Relaxed surfaces of Mn5Ga2B2 (Cmce)

Miller indices refer to the conventional cell with roughly a = 13.0 Å, b = 5.5 Å, c = 5.5 Å. A slab's termination, or an adsorbate's site, needn't be the most stable one. Unless it was free, the lattice is the bulk crystal's, which may come from another functional.

A (111) slab (24 B, 24 Ga and 60 Mn atoms), relaxed in r2SCAN with the first 36 atoms held:
108
Lattice="7.8339 0 0 3.8903 14.0354 0 0 0 24.8264" pbc="T T F"
Mn 5.853 1.545 10.901
Mn 3.881 8.563 10.901
Mn 0 0 11.037
Mn 3.917 0 11.037
Mn 1.945 7.018 11.037
Mn 5.862 7.018 11.037
Mn 7.843 5.473 11.173
Mn 5.871 12.49 11.173
Ga 3.917 3.004 11.91
Ga 7.834 3.004 11.91
Ga 5.862 10.022 11.91
Ga 9.779 10.022 11.91
Mn 1.981 1.232 11.98
Mn 7.843 8.249 11.98
B 3.92 6.723 12.051
B 9.782 13.741 12.051
Mn 2.52 5.078 12.532
Mn 5.314 5.088 12.496
Mn 8.382 12.095 12.532
Mn 11.176 12.106 12.496
B 6.931 6.469 12.927
B 8.737 6.474 12.909
B 4.959 13.486 12.927
B 6.765 13.491 12.909
Mn 4.492 0.837 13.339
Mn 7.285 0.847 13.303
Mn 2.52 7.854 13.339
Mn 5.314 7.865 13.303
B 3.914 6.219 13.785
B 9.776 13.237 13.785
Ga 1.972 2.92 13.925
Ga 5.889 2.92 13.925
Mn 7.825 4.693 13.856
Ga 3.917 9.938 13.925
Ga 7.834 9.938 13.925
Mn 5.853 11.711 13.856
Mn 3.846 1.338 7.046
Mn 9.709 8.356 7.046
Mn 7.99 1.323 7.103
Mn 6.018 8.341 7.103
Mn 3.772 6.524 7.428
Mn 9.634 13.542 7.428
Ga 4.742 4.228 7.53
Ga 10.604 11.245 7.53
Mn 2.219 3.414 7.671
Mn 8.081 10.432 7.671
Ga 7.594 4.069 7.883
Ga 5.622 11.087 7.883
B 2 0.921 8.295
Mn 5.856 2.206 8.336
B 7.862 7.939 8.295
Mn 3.884 9.224 8.336
Mn 9.143 6.141 8.662
Mn 6.413 6.216 8.686
Mn 4.441 13.234 8.686
Mn 7.171 13.158 8.662
B 4.941 0.493 9.21
B 6.748 0.517 9.177
B 2.969 7.511 9.21
B 4.776 7.535 9.177
Mn 3.385 1.963 9.602
Mn 8.374 1.962 9.583
Mn 6.402 8.98 9.583
Mn 9.247 8.981 9.602
B 1.943 0.307 9.998
B 7.805 7.324 9.998
Ga 5.904 4.011 10.14
Mn 3.895 5.721 10.096
Ga 3.932 11.029 10.14
Mn 9.757 12.739 10.096
Ga 1.919 4.049 10.203
Ga 7.781 11.067 10.203
Mn 1.954 0.469 14.639
Mn 7.816 7.486 14.639
Mn 3.955 4.347 14.831
Mn 1.979 5.929 14.786
Mn 5.884 5.901 14.79
Mn 9.817 11.365 14.831
Mn 3.912 12.919 14.79
Mn 7.841 12.947 14.786
Ga 3.921 1.874 15.592
Ga 9.783 8.892 15.592
Mn 5.932 0.161 15.736
B 7.891 5.663 15.725
Mn 3.961 7.178 15.736
B 5.919 12.68 15.725
Ga 7.834 1.946 15.797
Ga 5.862 8.963 15.797
Mn 1.428 4.077 16.392
Mn 7.29 11.094 16.392
Mn 6.461 4.08 16.5
B 3.075 5.4 16.516
B 4.778 5.385 16.549
Mn 4.489 11.097 16.5
B 8.937 12.418 16.516
B 10.64 12.402 16.549
Mn 9.312 6.762 17.139
Mn 7.341 13.78 17.139
Mn 6.46 6.71 17.154
Mn 4.488 13.728 17.154
B 7.895 5.22 17.433
B 5.923 12.237 17.433
Ga 1.995 1.846 17.55
Ga 7.857 8.864 17.55
Ga 5.639 1.809 17.625
Mn 3.869 3.684 17.605
Ga 3.667 8.827 17.625
Mn 9.731 10.702 17.605

A (111) slab (24 B, 24 Ga and 60 Mn atoms), relaxed in r2SCAN with the first 44 atoms held:
108
Lattice="7.8339 0 0 3.8903 14.0354 0 0 0 25.5637" pbc="T T F"
Ga 3.944 1.911 10.901
Ga 7.861 1.911 10.901
Ga 5.889 8.929 10.901
Ga 9.806 8.929 10.901
Mn 5.924 0.138 10.971
B 7.864 5.63 11.042
Mn 3.953 7.156 10.971
B 5.892 12.648 11.042
Mn 1.423 3.995 11.488
Mn 6.464 3.985 11.523
Mn 4.492 11.002 11.523
Mn 7.285 11.013 11.488
B 3.041 5.376 11.918
B 4.847 5.381 11.9
B 8.903 12.393 11.918
B 10.709 12.398 11.9
Mn 6.464 6.761 12.33
Mn 9.257 6.772 12.294
Mn 4.492 13.779 12.33
Mn 7.285 13.789 12.294
Mn 3.935 3.6 12.847
B 7.858 5.126 12.776
Mn 9.797 10.618 12.847
B 5.886 12.144 12.776
Ga 1.998 1.827 12.916
Ga 5.915 1.827 12.916
Ga 3.944 8.845 12.916
Ga 7.861 8.845 12.916
Mn 3.935 6.377 13.654
Mn 9.797 13.394 13.654
Mn 1.998 4.832 13.789
Mn 5.915 4.832 13.789
Mn 3.944 11.849 13.789
Mn 7.861 11.849 13.789
Mn 7.896 3.287 13.925
Mn 5.924 10.304 13.925
Ga 3.97 0.818 14.662
Ga 7.887 0.818 14.662
Mn 7.896 6.063 14.732
Ga 5.915 7.836 14.662
Ga 9.832 7.836 14.662
Mn 5.924 13.081 14.732
B 3.973 4.537 14.803
B 9.835 11.555 14.803
Mn 2.097 1.192 7.254
Ga 3.934 3.023 7.324
Mn 7.959 8.21 7.254
Ga 9.796 10.041 7.324
B 3.921 6.717 7.418
B 9.783 13.735 7.418
Mn 2.541 5.148 7.698
Mn 5.313 5.203 7.675
Mn 8.403 12.166 7.698
Mn 11.176 12.221 7.675
B 7.026 6.474 8.223
B 5.054 13.492 8.223
B 8.721 6.437 8.295
B 6.75 13.454 8.295
Mn 7.33 0.821 8.435
Mn 5.358 7.839 8.435
Mn 4.5 0.776 8.454
Mn 2.529 7.794 8.454
Ga 5.893 2.919 9.076
Ga 1.874 2.957 9.111
Mn 7.809 4.651 9.076
B 3.9 6.221 9.123
Ga 3.922 9.937 9.076
Ga 7.736 9.975 9.111
Mn 5.837 11.669 9.076
B 9.763 13.239 9.123
Mn 1.971 0.477 9.981
Mn 1.967 5.909 10.037
Mn 5.904 5.928 10.028
Mn 7.833 7.495 9.981
Mn 3.932 12.946 10.028
Mn 7.829 12.927 10.037
Mn 3.946 4.362 10.178
Mn 9.808 11.38 10.178
Mn 5.366 2.882 15.231
Mn 3.394 9.9 15.231
Mn 2.536 2.899 15.259
Mn 8.398 9.917 15.259
B 6.991 4.261 15.626
B 8.8 4.312 15.638
B 5.02 11.279 15.626
B 6.828 11.329 15.638
Mn 2.639 5.671 16.085
Mn 5.385 5.659 16.133
Mn 8.501 12.689 16.085
Mn 11.247 12.676 16.133
Mn 7.892 2.562 16.531
B 3.943 3.98 16.522
Mn 5.921 9.579 16.531
B 9.805 10.998 16.522
Ga 6.086 0.722 16.921
Ga 4.114 7.74 16.921
Ga 1.443 0.615 17.171
Mn 3.809 1.807 17.228
Ga 7.305 7.633 17.171
Mn 9.671 8.825 17.228
Mn 7.844 5.202 17.363
Mn 5.872 12.22 17.363
Mn 5.779 3.575 17.766
Mn 2.079 3.707 17.831
Mn 3.807 10.593 17.766
Mn 7.941 10.725 17.831
Ga 1.83 6.603 18.355
Ga 7.692 13.62 18.355

A (310) slab (24 B, 24 Ga and 60 Mn atoms), relaxed in r2SCAN:
108
Lattice="5.5205 0 0 0 21.4405 0 0 0 24.3873" pbc="T T F"
Ga 5.474 10.596 7.175
Ga 5.474 21.317 7.175
Mn 0.908 8.244 7.32
Mn 0.908 18.964 7.32
B 0.675 6.082 7.507
B 0.675 16.803 7.507
Mn 2.762 6.464 7.582
Mn 2.762 17.185 7.582
Mn 1.719 4.164 7.807
Mn 3.697 8.832 7.804
Mn 1.719 14.884 7.807
Mn 3.697 19.552 7.804
B 4.892 6.934 8.195
B 4.892 17.654 8.195
Ga 0.091 2.206 8.277
Mn 4.621 4.719 8.282
Ga 0.091 12.926 8.277
Mn 4.621 15.439 8.282
Ga 2.921 2.108 8.79
Ga 2.921 12.829 8.79
Mn 1.766 10.39 9.065
Mn 1.766 21.11 9.065
B 2.076 8.195 9.19
B 2.076 18.916 9.19
Mn 4.502 0.236 9.586
Mn 1.008 6.341 9.635
Mn 5.499 8.641 9.594
Mn 4.502 10.956 9.586
Mn 1.008 17.061 9.635
Mn 5.499 19.362 9.594
Mn 3.724 6.952 10.017
B 3.388 9.152 9.983
Mn 3.724 17.672 10.017
B 3.388 19.872 9.983
Ga 2.81 4.486 10.26
Ga 2.81 15.206 10.26
Ga 0.017 4.158 10.629
Ga 0.017 14.878 10.629
Mn 1.015 1.751 10.787
Mn 1.015 12.471 10.787
B 0.62 10.297 10.922
B 0.62 21.018 10.922
Mn 2.753 0.074 11.347
Mn 3.736 2.371 11.335
Mn 1.743 8.51 11.344
Mn 2.753 10.794 11.347
Mn 3.736 13.092 11.335
Mn 1.743 19.23 11.344
B 4.871 0.595 11.718
B 4.871 11.315 11.718
Mn 4.511 9.127 11.839
Mn 4.511 19.847 11.839
Ga 5.488 6.686 12.021
Ga 5.488 17.406 12.021
Ga 2.728 6.369 12.367
Ga 2.728 17.089 12.367
Mn 1.751 3.928 12.548
Mn 1.751 14.648 12.548
B 2.111 1.74 12.669
B 2.111 12.46 12.669
Mn 5.513 2.261 13.041
Mn 4.503 4.545 13.044
Mn 5.513 12.981 13.041
Mn 4.503 15.265 13.044
Mn 0.976 10.683 13.053
Mn 0.976 21.404 13.053
B 3.38 2.758 13.466
B 3.38 13.478 13.466
Mn 3.775 0.583 13.601
Mn 3.775 11.304 13.601
Ga 2.777 8.897 13.758
Ga 2.777 19.617 13.758
Ga 0.05 8.569 14.128
Ga 0.05 19.29 14.128
B 0.627 3.903 14.405
Mn 0.963 6.103 14.37
B 0.627 14.623 14.405
Mn 0.963 16.823 14.37
Mn 1.742 2.099 14.801
Mn 2.739 4.414 14.793
Mn 3.768 6.714 14.752
Mn 1.742 12.819 14.801
Mn 2.739 15.134 14.793
Mn 3.768 17.434 14.752
B 4.837 4.86 15.198
B 4.837 15.58 15.198
Mn 4.526 2.665 15.322
Mn 4.526 13.385 15.322
Ga 0.161 0.226 15.598
Ga 0.161 10.946 15.598
Ga 2.851 0.129 16.11
Mn 1.861 8.336 16.106
Ga 2.851 10.849 16.11
Mn 1.861 19.056 16.106
B 2.132 6.121 16.193
B 2.132 16.841 16.193
Mn 0.936 4.223 16.583
Mn 4.479 8.891 16.58
Mn 0.936 14.943 16.583
Mn 4.479 19.611 16.58
Mn 0.002 6.59 16.805
Mn 0.002 17.311 16.805
B 3.435 6.972 16.881
B 3.435 17.693 16.881
Mn 3.669 4.811 17.067
Mn 3.669 15.531 17.067
Ga 2.714 2.459 17.212
Ga 2.714 13.179 17.212

A (100) slab with H added as an adsorbate (16 B, 16 Ga, 1 H and 40 Mn atoms), relaxed in r2SCAN with the first 36 atoms held:
73
Lattice="5.5205 5.5582 0 -5.5205 5.5582 0 0 0 27.2761" pbc="T T F"
Ga 0 0 5.95
Ga -2.76 2.779 5.949
Ga 2.76 2.779 5.949
Ga 0 5.558 5.95
Mn -0.983 1.791 7.553
Mn 0.983 3.767 7.553
Mn -1.778 4.57 7.553
Mn 3.743 4.57 7.553
Mn -3.743 6.547 7.553
Mn 1.778 6.547 7.553
Mn -0.983 7.349 7.553
Mn 0.983 9.325 7.553
Mn 0 0 9.021
B 0.642 2.13 9.013
Mn -2.76 2.779 9.021
Mn 2.76 2.779 9.021
B -0.642 3.428 9.013
B -3.402 4.909 9.013
B 2.118 4.909 9.013
Mn 0 5.558 9.021
B -2.118 6.207 9.013
B 3.402 6.207 9.013
B 0.642 7.689 9.013
B -0.642 8.986 9.013
Mn -0.996 1.794 10.466
Mn 0.996 3.764 10.466
Mn -1.764 4.574 10.466
Mn 3.756 4.574 10.466
Mn -3.756 6.543 10.466
Mn 1.764 6.543 10.466
Mn -0.996 7.353 10.466
Mn 0.996 9.322 10.466
Ga 0 0 12.141
Ga -2.76 2.779 12.141
Ga 2.76 2.779 12.141
Ga 0 5.558 12.141
Ga 0 2.779 12.627
Ga -2.76 5.558 12.636
Ga 2.76 5.558 12.636
Ga 0 8.337 12.629
Mn -1.758 1.802 14.313
Mn 1.758 3.756 14.313
Mn -0.989 4.57 14.312
Mn 4.524 4.567 14.307
Mn -4.531 6.547 14.312
Mn 0.997 6.55 14.307
Mn -1.757 7.351 14.306
Mn 1.757 9.324 14.306
Mn 0 2.779 15.783
B -2.127 3.427 15.758
B 3.404 3.428 15.77
B 0.641 4.918 15.76
Mn -2.76 5.558 15.753
Mn 2.76 5.558 15.754
B -0.642 6.211 15.771
B 4.88 6.198 15.76
B -3.393 7.69 15.758
B 2.116 7.688 15.77
Mn 0 8.337 15.762
B 0.642 10.464 15.771
Mn -3.732 3.765 17.227
Mn 1.777 3.771 17.223
Mn -0.986 4.569 17.223
Mn 4.541 4.579 17.227
Mn -4.534 6.548 17.223
Mn 0.98 6.537 17.227
Mn 3.743 7.345 17.223
Mn -1.789 7.351 17.227
Ga -2.76 5.558 18.816
Ga 2.76 5.558 18.816
Ga 0 8.337 18.83
Ga 0 2.779 18.875
H 0 2.779 20.422

A (100) slab (16 B, 16 Ga and 40 Mn atoms), relaxed in r2SCAN with the first 36 atoms held:
72
Lattice="5.5205 5.5582 0 -5.5205 5.5582 0 0 0 27.2761" pbc="T T F"
Ga 0 0 5.95
Ga -2.76 2.779 5.949
Ga 2.76 2.779 5.949
Ga 0 5.558 5.95
Mn -0.983 1.791 7.553
Mn 0.983 3.767 7.553
Mn -1.778 4.57 7.553
Mn 3.743 4.57 7.553
Mn -3.743 6.547 7.553
Mn 1.778 6.547 7.553
Mn -0.983 7.349 7.553
Mn 0.983 9.325 7.553
Mn 0 0 9.021
B 0.642 2.13 9.013
Mn -2.76 2.779 9.021
Mn 2.76 2.779 9.021
B -0.642 3.428 9.013
B -3.402 4.909 9.013
B 2.118 4.909 9.013
Mn 0 5.558 9.021
B -2.118 6.207 9.013
B 3.402 6.207 9.013
B 0.642 7.689 9.013
B -0.642 8.986 9.013
Mn -0.996 1.794 10.466
Mn 0.996 3.764 10.466
Mn -1.764 4.574 10.466
Mn 3.756 4.574 10.466
Mn -3.756 6.543 10.466
Mn 1.764 6.543 10.466
Mn -0.996 7.353 10.466
Mn 0.996 9.322 10.466
Ga 0 0 12.141
Ga -2.76 2.779 12.141
Ga 2.76 2.779 12.141
Ga 0 5.558 12.141
Ga 0 2.779 12.635
Ga -2.76 5.558 12.635
Ga 2.76 5.558 12.635
Ga 0 8.337 12.634
Mn -1.763 1.794 14.311
Mn 1.763 3.764 14.311
Mn -0.997 4.572 14.311
Mn 4.524 4.573 14.31
Mn -4.524 6.544 14.311
Mn 0.997 6.543 14.31
Mn -1.764 7.352 14.31
Mn 1.764 9.323 14.31
B -0.641 0.648 15.764
Mn 0 2.779 15.757
B -2.119 3.428 15.764
B 3.402 3.428 15.763
B 0.641 4.91 15.764
Mn -2.76 5.558 15.756
Mn 2.76 5.558 15.756
B -0.642 6.207 15.763
B -3.402 7.689 15.764
B 2.119 7.689 15.763
Mn 0 8.337 15.755
B 0.642 10.468 15.763
Mn -1.778 1.79 17.224
Mn -3.743 3.768 17.224
Mn 1.778 3.768 17.224
Mn -0.983 4.57 17.224
Mn 4.538 4.569 17.224
Mn -4.538 6.546 17.224
Mn 0.982 6.547 17.224
Mn -1.778 7.349 17.224
Ga 0 2.779 18.828
Ga -2.76 5.558 18.828
Ga 2.76 5.558 18.828
Ga 0 8.337 18.827

A (100) slab with N added as an adsorbate (16 B, 16 Ga, 40 Mn and 1 N atoms), relaxed in r2SCAN with the first 36 atoms held:
73
Lattice="5.5205 5.5582 0 -5.5205 5.5582 0 0 0 27.2761" pbc="T T F"
Ga 0 0 5.95
Ga -2.76 2.779 5.949
Ga 2.76 2.779 5.949
Ga 0 5.558 5.95
Mn -0.983 1.791 7.553
Mn 0.983 3.767 7.553
Mn -1.778 4.57 7.553
Mn 3.743 4.57 7.553
Mn -3.743 6.547 7.553
Mn 1.778 6.547 7.553
Mn -0.983 7.349 7.553
Mn 0.983 9.325 7.553
Mn 0 0 9.021
B 0.642 2.13 9.013
Mn -2.76 2.779 9.021
Mn 2.76 2.779 9.021
B -0.642 3.428 9.013
B -3.402 4.909 9.013
B 2.118 4.909 9.013
Mn 0 5.558 9.021
B -2.118 6.207 9.013
B 3.402 6.207 9.013
B 0.642 7.689 9.013
B -0.642 8.986 9.013
Mn -0.996 1.794 10.466
Mn 0.996 3.764 10.466
Mn -1.764 4.574 10.466
Mn 3.756 4.574 10.466
Mn -3.756 6.543 10.466
Mn 1.764 6.543 10.466
Mn -0.996 7.353 10.466
Mn 0.996 9.322 10.466
Ga 0 0 12.141
Ga -2.76 2.779 12.141
Ga 2.76 2.779 12.141
Ga 0 5.558 12.141
Ga -0.004 2.769 12.635
Ga -2.776 5.541 12.631
Ga 2.77 5.563 12.64
Ga 0.012 8.345 12.632
Mn -1.764 1.794 14.319
Mn 1.777 3.747 14.272
Mn -1.024 4.563 14.293
Mn -4.525 6.521 14.319
Mn 1.003 6.572 14.296
Mn -1.752 7.34 14.289
Mn 1.77 9.313 14.347
Mn -0.971 10.129 14.321
B 0.626 4.922 15.645
Mn -0.014 2.77 15.719
Mn 2.77 5.571 15.709
B -3.388 7.67 15.726
B -2.1 8.965 15.722
B -0.644 0.651 15.789
B -2.093 3.429 15.813
Mn -2.744 5.554 15.778
B -0.644 6.205 15.756
B 2.115 7.664 15.815
Mn 0.005 8.317 15.785
B 0.643 10.467 15.799
Mn 1.775 3.776 17.068
Mn 0.973 1.034 17.247
Mn -3.742 3.77 17.24
Mn 4.482 4.578 17.245
Mn -1.791 7.359 17.24
Mn -0.888 4.569 17.271
Mn 0.985 6.438 17.268
Mn 3.745 7.337 17.33
N 0.807 4.734 18.443
Ga -2.75 5.558 18.792
Ga 0.013 8.313 18.785
Ga 0.183 2.832 18.971
Ga 2.699 5.365 18.997

A (100) slab with C added as an adsorbate (16 B, 1 C, 16 Ga and 40 Mn atoms, net moment 6.2 μB), relaxed in r2SCAN with the first 36 atoms held:
73
Lattice="5.5205 5.5582 0 -5.5205 5.5582 0 0 0 27.2761" pbc="T T F"
Ga 0 0 5.95
Ga -2.76 2.779 5.949
Ga 2.76 2.779 5.949
Ga 0 5.558 5.95
Mn -0.983 1.791 7.553
Mn 0.983 3.767 7.553
Mn -1.778 4.57 7.553
Mn 3.743 4.57 7.553
Mn -3.743 6.547 7.553
Mn 1.778 6.547 7.553
Mn -0.983 7.349 7.553
Mn 0.983 9.325 7.553
Mn 0 0 9.021
B 0.642 2.13 9.013
Mn -2.76 2.779 9.021
Mn 2.76 2.779 9.021
B -0.642 3.428 9.013
B -3.402 4.909 9.013
B 2.118 4.909 9.013
Mn 0 5.558 9.021
B -2.118 6.207 9.013
B 3.402 6.207 9.013
B 0.642 7.689 9.013
B -0.642 8.986 9.013
Mn -0.996 1.794 10.466
Mn 0.996 3.764 10.466
Mn -1.764 4.574 10.466
Mn 3.756 4.574 10.466
Mn -3.756 6.543 10.466
Mn 1.764 6.543 10.466
Mn -0.996 7.353 10.466
Mn 0.996 9.322 10.466
Ga 0 0 12.141
Ga -2.76 2.779 12.141
Ga 2.76 2.779 12.141
Ga 0 5.558 12.141
Ga 0.015 2.777 12.643
Ga -2.749 5.573 12.63
Ga 2.752 5.552 12.638
Ga -0.007 8.328 12.633
Mn -1.781 1.813 14.273
Mn 1.768 3.752 14.327
Mn 4.506 4.538 14.283
Mn -0.988 4.579 14.326
Mn -4.49 6.545 14.294
Mn 0.986 6.538 14.304
Mn -1.767 7.349 14.337
Mn 1.763 9.328 14.276
B -0.622 0.642 15.62
Mn 0.017 2.781 15.735
B -2.131 3.424 15.718
Mn 2.75 5.537 15.697
B 2.08 7.72 15.709
B 0.643 10.45 15.717
B 2.104 2.123 15.818
B 0.646 4.908 15.784
Mn -2.754 5.557 15.759
B -0.617 6.218 15.782
Mn -0.001 8.349 15.751
B -2.092 8.988 15.804
Mn 3.736 7.315 17.042
Mn -3.707 3.77 17.2
Mn 4.537 4.674 17.233
Mn 1.041 6.548 17.244
Mn -1.768 7.336 17.215
Mn 0.881 0.889 17.304
Mn 1.776 3.763 17.3
Mn -0.969 4.533 17.253
C 4.72 6.358 18.453
Ga -2.785 5.569 18.708
Ga -0.005 8.391 18.737
Ga -0.104 2.69 18.812
Ga 2.83 5.672 18.902

A (100) slab with O added as an adsorbate (16 B, 16 Ga, 40 Mn and 1 O atoms, net moment 0.1 μB), relaxed in r2SCAN with the first 36 atoms held:
73
Lattice="5.5205 5.5582 0 -5.5205 5.5582 0 0 0 27.2761" pbc="T T F"
Ga 0 0 5.95
Ga -2.76 2.779 5.949
Ga 2.76 2.779 5.949
Ga 0 5.558 5.95
Mn -0.983 1.791 7.553
Mn 0.983 3.767 7.553
Mn -1.778 4.57 7.553
Mn 3.743 4.57 7.553
Mn -3.743 6.547 7.553
Mn 1.778 6.547 7.553
Mn -0.983 7.349 7.553
Mn 0.983 9.325 7.553
Mn 0 0 9.021
B 0.642 2.13 9.013
Mn -2.76 2.779 9.021
Mn 2.76 2.779 9.021
B -0.642 3.428 9.013
B -3.402 4.909 9.013
B 2.118 4.909 9.013
Mn 0 5.558 9.021
B -2.118 6.207 9.013
B 3.402 6.207 9.013
B 0.642 7.689 9.013
B -0.642 8.986 9.013
Mn -0.996 1.794 10.466
Mn 0.996 3.764 10.466
Mn -1.764 4.574 10.466
Mn 3.756 4.574 10.466
Mn -3.756 6.543 10.466
Mn 1.764 6.543 10.466
Mn -0.996 7.353 10.466
Mn 0.996 9.322 10.466
Ga 0 0 12.141
Ga -2.76 2.779 12.141
Ga 2.76 2.779 12.141
Ga 0 5.558 12.141
Ga -0.006 2.785 12.639
Ga -2.753 5.561 12.629
Ga 2.75 5.555 12.637
Ga -0.001 8.333 12.634
Mn -1.777 1.795 14.307
Mn 1.758 3.762 14.308
Mn -1.002 4.579 14.308
Mn 4.509 4.561 14.303
Mn -4.515 6.536 14.295
Mn 0.986 6.55 14.313
Mn -1.767 7.355 14.322
Mn 1.766 9.325 14.305
Mn -0.008 2.784 15.72
B 0.628 4.922 15.74
Mn 2.747 5.56 15.74
B 4.877 6.2 15.73
B 0.642 10.454 15.744
B 2.108 2.132 15.76
B -2.107 3.443 15.773
B 3.365 3.43 15.779
Mn -2.749 5.55 15.766
B -0.646 6.197 15.782
B 2.114 7.704 15.757
Mn -0.005 8.341 15.759
Mn 0.952 0.978 17.158
Mn -3.749 3.78 17.244
Mn 4.52 4.58 17.181
Mn 1.006 6.565 17.243
Mn -1.783 7.35 17.214
Mn 3.742 7.347 17.196
Mn 1.734 3.772 17.277
Mn -0.94 4.529 17.356
O 0.452 4.189 18.704
Ga -2.862 5.67 18.798
Ga -0.072 8.398 18.804
Ga 2.947 5.628 18.936
Ga -0.019 2.367 19.007

A (100) slab with Ga4 beyond the crystal's formula (8 B, 12 Ga and 20 Mn atoms), relaxed in r2SCAN:
40
Lattice="5.5205 0 0 0 5.5582 0 0 0 28.2394" pbc="T T F"
Ga 2.76 0 7.136
Ga 0 2.779 7.138
Ga 0 0 7.635
Ga 2.76 2.779 7.636
Mn 1.776 0.981 9.306
Mn 4.536 1.798 9.306
Mn 0.984 3.76 9.306
Mn 3.745 4.577 9.306
Mn 0 0 10.757
B 3.405 0.637 10.752
B 0.645 2.142 10.753
Mn 2.76 2.779 10.756
B 4.876 3.416 10.753
B 2.116 4.921 10.752
Mn 1.769 0.977 12.199
Mn 4.529 1.802 12.199
Mn 0.991 3.756 12.199
Mn 3.751 4.581 12.199
Ga 0 0 13.873
Ga 2.76 2.779 13.873
Ga 2.76 0 14.367
Ga 0 2.779 14.366
Mn 0.991 0.977 16.04
Mn 3.751 1.802 16.04
Mn 1.769 3.756 16.04
Mn 4.53 4.581 16.04
Mn 2.76 0 17.483
B 4.876 0.637 17.487
B 2.116 2.142 17.487
Mn 0 2.779 17.483
B 3.405 3.416 17.487
B 0.645 4.921 17.487
Mn 0.985 0.981 18.933
Mn 3.745 1.798 18.933
Mn 1.776 3.76 18.933
Mn 4.536 4.577 18.933
Ga 2.76 0 20.604
Ga 0 2.779 20.603
Ga 0 0 21.104
Ga 2.76 2.779 21.101

A (100) slab with Ga6 beyond the crystal's formula (16 B, 22 Ga and 40 Mn atoms), relaxed in r2SCAN:
78
Lattice="7.8339 0 0 0.0534 7.8337 0 0 0 28.2394" pbc="T T F"
Ga 5.89 1.96 7.044
Ga 1.975 1.961 7.152
Ga 1.997 5.873 7.266
Ga 0.056 0.048 7.634
Ga 3.871 0.049 7.638
Ga 0.075 3.869 7.638
Ga 3.89 3.869 7.63
Mn 5.883 0.563 9.226
Mn 5.891 3.355 9.228
Mn 4.489 5.876 9.24
Mn 7.344 5.875 9.237
Mn 0.614 1.957 9.335
Mn 3.332 1.96 9.338
Mn 1.994 4.471 9.368
Mn 2.011 7.279 9.366
B 4.987 1.955 10.716
B 6.793 1.962 10.712
Mn 7.853 3.918 10.741
B 5.909 4.962 10.698
B 5.927 6.79 10.698
Mn 3.981 7.833 10.75
Mn 7.88 7.831 10.747
B 1.963 1.049 10.792
B 1.979 2.868 10.793
Mn 3.954 3.919 10.756
B 1.087 5.875 10.779
B 2.911 5.876 10.783
Mn 5.896 0.564 12.175
Mn 3.389 1.946 12.212
Mn 0.553 1.975 12.21
Mn 5.892 3.355 12.178
Mn 1.998 4.485 12.227
Mn 4.542 5.889 12.189
Mn 7.294 5.858 12.189
Mn 1.992 7.265 12.223
Ga 3.956 3.921 13.871
Ga 7.845 3.92 13.888
Ga 3.988 7.829 13.857
Ga 7.876 7.83 13.867
Ga 1.96 1.954 14.369
Ga 5.904 1.955 14.353
Ga 1.981 5.879 14.383
Ga 5.927 5.879 14.374
Mn 3.917 1.391 16.014
Mn 2.527 3.93 16.028
Mn 5.363 3.901 16.03
Mn 3.976 6.443 16.017
Mn 6.455 0.017 16.051
Mn 0.024 2.521 16.062
Mn 7.853 5.311 16.065
Mn 1.426 7.82 16.051
B 3.936 3.007 17.448
B 3.952 4.826 17.448
B 3.004 -0.001 17.457
B 4.829 0 17.461
B 0.007 0.914 17.542
Mn 1.962 1.956 17.485
Mn 5.897 1.957 17.5
B 0.929 3.92 17.525
B 6.956 3.914 17.529
Mn 1.988 5.876 17.491
Mn 5.923 5.877 17.493
B 7.876 6.919 17.542
Mn 3.922 1.404 18.872
Mn 2.584 3.915 18.903
Mn 5.302 3.918 18.904
Mn 3.958 6.43 18.874
Mn 6.406 0.001 19.003
Mn 0.025 2.52 19.013
Mn 7.867 5.312 19.014
Mn 1.48 7.833 19
Ga 2.026 2.006 20.61
Ga 5.841 2.006 20.601
Ga 2.045 5.826 20.602
Ga 5.86 5.827 20.606
Ga 3.919 0.002 20.974
Ga 3.943 3.914 21.088
Ga 7.856 3.915 21.197

A (100) slab with Ga6Mn2 beyond the crystal's formula (16 B, 22 Ga and 42 Mn atoms), relaxed in r2SCAN:
80
Lattice="7.8339 0 0 0.0534 7.8337 0 0 0 31.6052" pbc="T T F"
Ga 1.988 2.334 8.754
Ga 2.067 5.87 8.792
Ga 5.919 5.939 8.804
Mn 5.911 1.911 8.922
Ga 3.968 0.011 9.317
Ga 4.058 3.949 9.303
Ga 7.764 3.969 9.316
Ga 7.854 7.829 9.322
Mn 0.564 1.963 10.93
Mn 3.378 1.953 10.94
Mn 2.006 7.266 10.931
Mn 5.885 0.545 11.047
Mn 5.895 3.346 11.047
Mn 2.001 4.48 10.955
Mn 4.544 5.872 11.005
Mn 7.286 5.873 11.003
Mn 0.008 0 12.429
B 1.96 1.046 12.397
B 1.972 2.86 12.404
Mn 0.03 3.914 12.429
Mn 3.939 3.914 12.436
B 1.082 5.9 12.413
B 2.898 5.882 12.416
Mn 3.966 7.831 12.421
B 4.981 1.95 12.45
B 6.812 1.931 12.451
B 5.915 4.972 12.463
B 5.927 6.762 12.47
Mn 5.888 0.556 13.91
Mn 3.35 1.939 13.863
Mn 0.594 1.968 13.869
Mn 5.879 3.344 13.893
Mn 2.005 4.482 13.863
Mn 4.505 5.892 13.891
Mn 7.328 5.858 13.893
Mn 2.001 7.28 13.883
Ga 0.036 3.904 15.546
Ga 0.006 0.001 15.566
Ga 3.907 0.007 15.575
Ga 3.936 3.911 15.561
Ga 2.009 5.864 16.037
Ga 5.91 5.87 16.046
Ga 1.98 1.96 16.051
Ga 5.88 1.966 16.066
Mn 6.422 0.012 17.719
Mn 3.911 1.389 17.749
Mn 0.037 2.527 17.719
Mn 2.567 3.932 17.749
Mn 5.322 3.903 17.743
Mn 7.862 5.315 17.701
Mn 3.969 6.424 17.729
Mn 1.464 7.812 17.721
B 7.835 0.898 19.149
B 7.876 6.942 19.141
Mn 1.977 1.957 19.176
Mn 5.886 1.956 19.183
B 3.944 3.011 19.208
B 0.935 3.921 19.162
B 6.938 3.939 19.161
B 3.956 4.825 19.215
Mn 2.004 5.873 19.191
Mn 5.909 5.871 19.183
B 3.071 7.823 19.196
B 4.888 7.804 19.199
Mn 0.022 2.525 20.565
Mn 7.865 5.326 20.565
Mn 1.425 7.832 20.607
Mn 6.517 7.831 20.609
Mn 3.915 1.391 20.657
Mn 2.538 3.918 20.673
Mn 5.352 3.908 20.682
Mn 3.963 6.439 20.682
Ga 1.859 1.922 22.308
Ga 5.986 1.902 22.296
Ga 1.948 5.86 22.295
Ga 5.949 5.876 22.29
Mn 7.839 3.959 22.69
Ga 3.851 0.001 22.82
Ga 7.884 7.767 22.808
Ga 3.928 3.539 22.858
